Relaxed structures from a DFT study of Si (Fd-3m); in compression along [110]

They can include metastable forms, forms that only their symmetry keeps from distorting, and reference structures, such as a clean host or a free molecule. Many lattices were held, and may come from another functional.

The crystal (Si), relaxed in r2SCAN with its compressive strain held at 0.8% and its other strains free:
{"group": "Imma", "cell": {"a": 3.816, "b": 3.848, "c": 5.456}, "sites": [["Si", "4e", 0, 0.25, 0.6245]]}

The crystal (Si), relaxed in r2SCAN with its compressive strain held at 2% and its other strains free:
{"group": "Imma", "cell": {"a": 3.77, "b": 3.851, "c": 5.477}, "sites": [["Si", "4e", 0, 0.25, 0.8764]]}

The crystal (Si), relaxed in r2SCAN with its compressive strain held at 4% and its other strains free:
{"group": "Imma", "cell": {"a": 3.693, "b": 3.856, "c": 5.513}, "sites": [["Si", "4e", 0, 0.25, 0.8778]]}

The crystal (Si), relaxed in r2SCAN with its compressive strain held at 6% and its other strains free:
{"group": "Imma", "cell": {"a": 3.616, "b": 3.864, "c": 5.543}, "sites": [["Si", "4e", 0, 0.25, 0.6207]]}

The crystal (Si), relaxed in r2SCAN with its compressive strain held at 8% and its other strains free:
{"group": "Imma", "cell": {"a": 3.539, "b": 3.868, "c": 5.58}, "sites": [["Si", "4e", 0, 0.25, 0.8809]]}

The crystal (Si), relaxed in r2SCAN with its compressive strain held at 10% and its other strains free:
{"group": "Imma", "cell": {"a": 3.462, "b": 3.88, "c": 5.609}, "sites": [["Si", "4e", 0, 0.25, 0.883]]}

The crystal (Si), relaxed in r2SCAN with its compressive strain held at 12% and its other strains free:
{"group": "Imma", "cell": {"a": 3.385, "b": 3.905, "c": 5.624}, "sites": [["Si", "4e", 0, 0.25, 0.6141]]}

The crystal (Si), relaxed in r2SCAN with its compressive strain held at 16% and its other strains free:
{"group": "Imma", "cell": {"a": 3.231, "b": 3.986, "c": 5.64}, "sites": [["Si", "4e", 0, 0.25, 0.6064]]}

The crystal (Si), relaxed in r2SCAN with its compressive strain held at 15% and its other strains free:
{"group": "Imma", "cell": {"a": 3.27, "b": 3.958, "c": 5.64}, "sites": [["Si", "4e", 0, 0.25, 0.8913]]}

The crystal (Si), relaxed in r2SCAN with its compressive strain held at 14% and its other strains free:
{"group": "Imma", "cell": {"a": 3.308, "b": 3.93, "c": 5.642}, "sites": [["Si", "4e", 0, 0.25, 0.889]]}

The crystal (Si), relaxed in PBEsol with its compressive strain held at 0.8% and its other strains free:
{"group": "Imma", "cell": {"a": 3.813, "b": 3.846, "c": 5.452}, "sites": [["Si", "4e", 0, 0.25, 0.6244]]}

The crystal (Si), relaxed in PBEsol with its compressive strain held at 2% and its other strains free:
{"group": "Imma", "cell": {"a": 3.767, "b": 3.849, "c": 5.476}, "sites": [["Si", "4e", 0, 0.25, 0.8765]]}

The crystal (Si), relaxed in PBEsol with its compressive strain held at 4% and its other strains free:
{"group": "Imma", "cell": {"a": 3.69, "b": 3.855, "c": 5.514}, "sites": [["Si", "4e", 0, 0.25, 0.878]]}

The crystal (Si), relaxed in PBEsol with its compressive strain held at 6% and its other strains free:
{"group": "Imma", "cell": {"a": 3.613, "b": 3.862, "c": 5.551}, "sites": [["Si", "4e", 0, 0.25, 0.8797]]}

The crystal (Si), relaxed in PBEsol with its compressive strain held at 8% and its other strains free:
{"group": "Imma", "cell": {"a": 3.536, "b": 3.872, "c": 5.584}, "sites": [["Si", "4e", 0, 0.25, 0.6183]]}

The crystal (Si), relaxed in PBEsol with its compressive strain held at 10% and its other strains free:
{"group": "Imma", "cell": {"a": 3.459, "b": 3.895, "c": 5.605}, "sites": [["Si", "4e", 0, 0.25, 0.8845]]}

The crystal (Si), relaxed in PBEsol with its compressive strain held at 12% and its other strains free:
{"group": "Imma", "cell": {"a": 3.382, "b": 3.921, "c": 5.623}, "sites": [["Si", "4e", 0, 0.25, 0.8875]]}

The crystal (Si), relaxed in PBEsol with its compressive strain held at 14% and its other strains free:
{"group": "Imma", "cell": {"a": 3.306, "b": 3.959, "c": 5.637}, "sites": [["Si", "4e", 0, 0.25, 0.8913]]}

The crystal (Si), relaxed in PBEsol with its compressive strain held at 16% and its other strains free:
{"group": "Imma", "cell": {"a": 3.229, "b": 4.027, "c": 5.619}, "sites": [["Si", "4e", 0, 0.25, 0.8968]]}

The crystal (Si), relaxed in PBEsol with its compressive strain held at 15% and its other strains free:
{"group": "Imma", "cell": {"a": 3.267, "b": 3.993, "c": 5.625}, "sites": [["Si", "4e", 0, 0.25, 0.894]]}

The crystal (Si), relaxed in PBEsol with its compressive strain held at 14.5% and its other strains free:
{"group": "Imma", "cell": {"a": 3.286, "b": 3.979, "c": 5.627}, "sites": [["Si", "4e", 0, 0.25, 0.6072]]}

The crystal (Si), relaxed in PBEsol with its compressive strain held at 13.03% and its other strains free:
{"group": "Imma", "cell": {"a": 3.343, "b": 3.937, "c": 5.633}, "sites": [["Si", "4e", 0, 0.25, 0.8893]]}

The crystal (Si), relaxed in RPBE with its compressive strain held at 0.8% and its other strains free:
{"group": "Imma", "cell": {"a": 3.856, "b": 3.889, "c": 5.512}, "sites": [["Si", "4e", 0, 0.25, 0.6245]]}

The crystal (Si), relaxed in RPBE with its compressive strain held at 2% and its other strains free:
{"group": "Imma", "cell": {"a": 3.81, "b": 3.892, "c": 5.534}, "sites": [["Si", "4e", 0, 0.25, 0.8763]]}

The crystal (Si), relaxed in RPBE with its compressive strain held at 4% and its other strains free:
{"group": "Imma", "cell": {"a": 3.732, "b": 3.897, "c": 5.57}, "sites": [["Si", "4e", 0, 0.25, 0.8777]]}

The crystal (Si), relaxed in RPBE with its compressive strain held at 6% and its other strains free:
{"group": "Imma", "cell": {"a": 3.654, "b": 3.902, "c": 5.604}, "sites": [["Si", "4e", 0, 0.25, 0.6208]]}

The crystal (Si), relaxed in RPBE with its compressive strain held at 8% and its other strains free:
{"group": "Imma", "cell": {"a": 3.576, "b": 3.908, "c": 5.639}, "sites": [["Si", "4e", 0, 0.25, 0.8808]]}

The crystal (Si), relaxed in RPBE with its compressive strain held at 10% and its other strains free:
{"group": "Imma", "cell": {"a": 3.499, "b": 3.918, "c": 5.667}, "sites": [["Si", "4e", 0, 0.25, 0.8829]]}

The crystal (Si), relaxed in RPBE with its compressive strain held at 12% and its other strains free:
{"group": "Imma", "cell": {"a": 3.421, "b": 3.942, "c": 5.684}, "sites": [["Si", "4e", 0, 0.25, 0.8858]]}

The crystal (Si), relaxed in RPBE with its compressive strain held at 16% and its other strains free:
{"group": "Imma", "cell": {"a": 3.265, "b": 4.017, "c": 5.708}, "sites": [["Si", "4e", 0, 0.25, 0.8934]]}

The crystal (Si), relaxed in RPBE with its compressive strain held at 15% and its other strains free:
{"group": "Imma", "cell": {"a": 3.304, "b": 3.991, "c": 5.706}, "sites": [["Si", "4e", 0, 0.25, 0.6089]]}

The crystal (Si), relaxed in RPBE with its compressive strain held at 14% and its other strains free:
{"group": "Imma", "cell": {"a": 3.343, "b": 3.967, "c": 5.706}, "sites": [["Si", "4e", 0, 0.25, 0.611]]}
